Relaxed structures: Pm-3m BaZrO3(100) on Pnma SrZrO3(010)

2 cells of BaZrO3(100) on 1 of SrZrO3(010), with [01-1] along [001]; the film is strained by −1.8% and −2.5% in the plane and +1.3% along its normal. The learned potential PET-MAD placed the film on the substrate, for up to three pairs of terminations. DFT then relaxed up to 6 Å on each side of the interface, with the rest of the substrate held and the rest of the film rigid, and the same atoms of each slab alone.

The strained slab of Pm-3m BaZrO3(100) alone (10 Ba, 30 O and 10 Zr atoms), relaxed in r2SCAN+rVV10:
50
Lattice="5.782 0 0 0 5.8258 0 0 0 33.6" pbc="T T F"
O 4.308 1.395 7.292
O 1.42 1.454 7.282
Zr 2.891 2.885 7.332
O 4.372 4.307 7.281
O 1.478 4.37 7.293
Zr 0 5.798 7.332
Ba 0.001 2.885 9.271
O 2.894 2.884 9.348
O 0.001 5.796 9.349
Ba 2.893 5.798 9.272
O 1.63 1.244 11.476
O 4.519 1.611 11.48
Zr 2.889 2.885 11.49
O 1.26 4.157 11.478
O 4.152 4.524 11.478
Zr 5.78 5.799 11.49
O 2.89 2.887 13.597
Ba 5.781 2.887 13.597
Ba 2.89 5.8 13.597
O 5.781 5.8 13.597
O 1.445 1.43 15.722
O 4.336 1.43 15.722
Zr 2.89 2.887 15.722
O 1.445 4.343 15.722
O 4.336 4.343 15.722
Zr 5.781 5.8 15.722
O 2.89 2.887 17.847
Ba 5.781 2.887 17.847
Ba 2.89 5.8 17.847
O 5.781 5.8 17.847
O 1.445 1.43 19.972
O 4.336 1.43 19.972
Zr 2.89 2.887 19.972
O 1.445 4.343 19.972
O 4.336 4.343 19.972
Zr 5.781 5.8 19.972
Ba 0.001 2.888 22.066
O 2.891 2.886 22.084
O 0.001 5.799 22.084
Ba 2.892 5.801 22.066
O 1.442 1.429 24.231
O 4.329 1.424 24.229
O 1.438 4.337 24.229
O 4.333 4.342 24.231
Zr 2.89 2.886 24.252
Zr 5.781 5.799 24.252
Ba 0.005 2.891 26.206
Ba 2.896 5.804 26.206
O 2.886 2.88 26.319
O 5.777 5.793 26.319

The interface (10 Ba, 60 O, 10 Sr and 20 Zr atoms), relaxed in r2SCAN+rVV10:
100
Lattice="5.782 0 0 0 5.8258 0 0 0 53.76" pbc="T T F"
O 3.272 2.736 7.088
O 5.402 5.648 7.087
Sr 3.007 0.238 7.231
Sr 5.671 3.154 7.236
O 1.163 1.737 8.834
O 1.73 4.651 8.833
Zr 0.014 0.02 9.088
Zr 2.879 2.931 9.088
O 4.058 1.171 9.388
O 4.616 4.085 9.389
O 0.414 0.118 11.184
Sr 5.761 2.729 11.199
O 2.478 3.032 11.184
Sr 2.914 5.641 11.198
O 4.118 1.238 12.909
O 4.555 4.151 12.909
Zr 0 0 13.222
Zr 2.891 2.913 13.222
O 1.227 1.675 13.535
O 1.664 4.588 13.535
Sr 2.855 0.178 15.273
O 3.312 2.806 15.273
Sr 0.036 3.091 15.273
O 5.361 5.718 15.273
O 1.227 1.675 17.011
O 1.664 4.588 17.011
Zr 0 0 17.324
Zr 2.891 2.913 17.324
O 4.118 1.238 17.637
O 4.555 4.151 17.637
O 0.42 0.107 19.375
Sr 5.746 2.735 19.375
O 2.47 3.02 19.375
Sr 2.927 5.648 19.375
O 4.111 1.231 21.121
O 4.56 4.144 21.119
Zr 2.883 2.911 21.419
Zr 0.007 5.824 21.419
O 1.212 1.688 21.728
O 1.676 4.6 21.729
Sr 2.874 0.169 23.489
O 3.267 2.813 23.468
Sr 0.015 3.083 23.488
O 5.404 5.723 23.468
O 1.242 1.66 25.298
O 1.646 4.572 25.301
Zr 5.759 0.02 25.516
Zr 2.91 2.933 25.516
O 4.109 1.232 25.685
O 4.56 4.145 25.686
O 2.758 2.903 27.647
O 0.129 5.819 27.647
Ba 5.774 2.884 27.669
Ba 2.894 5.797 27.669
O 4.478 1.57 29.726
O 4.189 4.483 29.724
O 1.603 1.267 29.838
Zr 2.878 2.883 29.773
O 1.282 4.179 29.836
Zr 0.007 5.796 29.773
O 2.919 2.886 31.895
Ba 5.776 2.877 31.91
Ba 2.891 5.789 31.911
O 5.749 5.798 31.896
O 1.442 1.423 34.02
O 4.333 1.423 34.02
Zr 2.888 2.879 34.02
O 1.442 4.336 34.02
O 4.333 4.336 34.02
Zr 5.779 5.792 34.02
O 2.888 2.879 36.145
Ba 5.779 2.879 36.145
Ba 2.888 5.792 36.145
O 5.779 5.792 36.145
O 1.442 1.423 38.27
O 4.333 1.423 38.27
Zr 2.888 2.879 38.27
O 1.442 4.336 38.27
O 4.333 4.336 38.27
Zr 5.779 5.792 38.27
O 2.888 2.879 40.395
Ba 5.779 2.879 40.395
Ba 2.888 5.792 40.395
O 5.779 5.792 40.395
O 1.446 1.419 42.506
O 4.335 1.423 42.503
Zr 2.887 2.879 42.498
O 1.444 4.336 42.503
O 4.337 4.332 42.506
Zr 5.778 5.792 42.498
O 2.89 2.877 44.636
O -0.001 5.79 44.636
Ba 5.779 2.88 44.696
Ba 2.888 5.793 44.696
Zr 2.888 2.878 46.649
Zr 5.779 5.791 46.649
O 1.447 1.418 46.691
O 4.335 1.42 46.687
O 1.444 4.333 46.687
O 4.338 4.331 46.691

The strained slab of Pm-3m BaZrO3(100) alone (10 Ba, 30 O and 10 Zr atoms), relaxed in r2SCAN+rVV10:
50
Lattice="5.782 0 0 0 5.8258 0 0 0 33.6" pbc="T T F"
O 2.894 2.868 7.288
Ba 5.779 2.889 7.341
Ba 2.889 5.805 7.341
O 5.769 5.791 7.288
O 4.075 1.165 9.378
O 1.185 1.678 9.37
Zr 2.888 2.881 9.351
O 4.591 4.078 9.374
O 1.697 4.59 9.366
Zr 5.777 5.794 9.351
O 2.885 2.88 11.513
O 5.78 5.791 11.513
Ba 5.778 2.879 11.558
Ba 2.886 5.792 11.558
O 1.441 1.423 13.643
O 4.332 1.423 13.643
Zr 2.886 2.879 13.643
O 1.441 4.335 13.643
O 4.332 4.335 13.643
Zr 5.777 5.792 13.643
O 2.886 2.879 15.768
Ba 5.777 2.879 15.768
Ba 2.886 5.792 15.768
O 5.777 5.792 15.768
O 1.441 1.423 17.892
O 4.332 1.423 17.892
Zr 2.886 2.879 17.892
O 1.441 4.335 17.892
O 4.332 4.335 17.892
Zr 5.777 5.792 17.892
O 2.886 2.879 20.017
Ba 5.777 2.879 20.017
Ba 2.886 5.792 20.017
O 5.777 5.792 20.017
O 1.444 1.419 22.129
O 4.333 1.423 22.126
Zr 2.885 2.878 22.121
O 1.442 4.335 22.126
O 4.335 4.332 22.129
Zr 5.776 5.791 22.121
O 2.889 2.877 24.259
Ba 5.777 2.88 24.318
Ba 2.886 5.793 24.318
O 5.78 5.79 24.259
O 1.445 1.418 26.314
O 4.333 1.42 26.309
Zr 2.886 2.878 26.272
O 1.442 4.333 26.309
O 4.336 4.331 26.314
Zr 5.777 5.791 26.272

The interface (10 Ba, 60 O, 10 Sr and 20 Zr atoms), relaxed in r2SCAN+rVV10:
100
Lattice="5.782 0 0 0 5.8258 0 0 0 53.76" pbc="T T F"
O 3.272 2.736 6.876
O 5.402 5.648 6.875
Sr 3.007 0.238 7.02
Sr 5.671 3.154 7.024
O 1.163 1.737 8.622
O 1.73 4.651 8.621
Zr 0.014 0.02 8.876
Zr 2.879 2.931 8.876
O 4.058 1.171 9.177
O 4.616 4.085 9.178
O 0.414 0.118 10.972
Sr 5.761 2.729 10.987
O 2.478 3.032 10.973
Sr 2.914 5.641 10.986
O 4.118 1.238 12.698
O 4.555 4.151 12.698
Zr 0 0 13.011
Zr 2.891 2.913 13.011
O 1.227 1.675 13.324
O 1.664 4.588 13.324
Sr 2.855 0.178 15.062
O 3.312 2.806 15.062
Sr 0.036 3.091 15.062
O 5.361 5.718 15.062
O 1.227 1.675 16.799
O 1.664 4.588 16.799
Zr 0 0 17.112
Zr 2.891 2.913 17.112
O 4.118 1.238 17.425
O 4.555 4.151 17.425
O 0.42 0.107 19.163
Sr 5.746 2.735 19.163
O 2.47 3.02 19.163
Sr 2.927 5.648 19.163
O 4.584 4.13 20.908
O 4.114 1.227 20.968
Zr 2.878 2.908 21.207
Zr 0.03 5.803 21.207
O 1.728 4.648 21.413
O 1.211 1.699 21.565
Sr 2.936 0.049 23.28
O 3.204 3.028 23.253
Sr 5.763 3.041 23.308
O 5.459 5.617 23.255
O 1.502 4.415 24.9
O 4.403 1.503 25.053
Zr 0 0.035 25.295
Zr 2.932 2.967 25.296
O 1.506 1.467 25.569
O 4.392 4.379 25.694
O 2.947 2.916 27.505
O 0.08 5.817 27.495
Zr 1.535 1.433 27.822
Zr 4.426 4.345 27.841
O 0.081 2.893 28.103
O 2.972 5.815 28.104
O 1.525 1.437 29.929
Ba 4.423 1.437 29.934
Ba 1.533 4.35 29.924
O 4.42 4.354 29.947
O 2.823 3.045 32.031
O 0.237 5.655 32.033
O 3.127 0.134 32.098
Zr 1.53 1.438 32.063
O 5.713 2.741 32.099
Zr 4.421 4.351 32.068
O 1.53 1.438 34.188
Ba 4.421 1.438 34.188
Ba 1.53 4.351 34.188
O 4.421 4.351 34.188
Zr 1.53 1.438 36.312
O 0.084 2.895 36.312
O 2.975 2.895 36.312
Zr 4.421 4.351 36.312
O 0.084 5.808 36.312
O 2.975 5.808 36.312
O 1.53 1.438 38.437
Ba 4.421 1.438 38.437
Ba 1.53 4.351 38.437
O 4.421 4.351 38.437
Zr 1.53 1.438 40.562
O 0.084 2.895 40.562
O 2.975 2.895 40.562
Zr 4.421 4.351 40.562
O 0.084 5.808 40.562
O 2.975 5.808 40.562
O 1.531 1.437 42.674
Ba 4.422 1.439 42.656
Ba 1.531 4.352 42.656
O 4.422 4.35 42.674
Zr 1.53 1.438 44.842
O 0.077 2.888 44.819
O 2.972 2.893 44.821
Zr 4.42 4.351 44.842
O 0.082 5.806 44.821
O 2.968 5.801 44.819
Ba 4.426 1.443 46.797
Ba 1.535 4.356 46.797
O 1.526 1.431 46.91
O 4.417 4.344 46.91
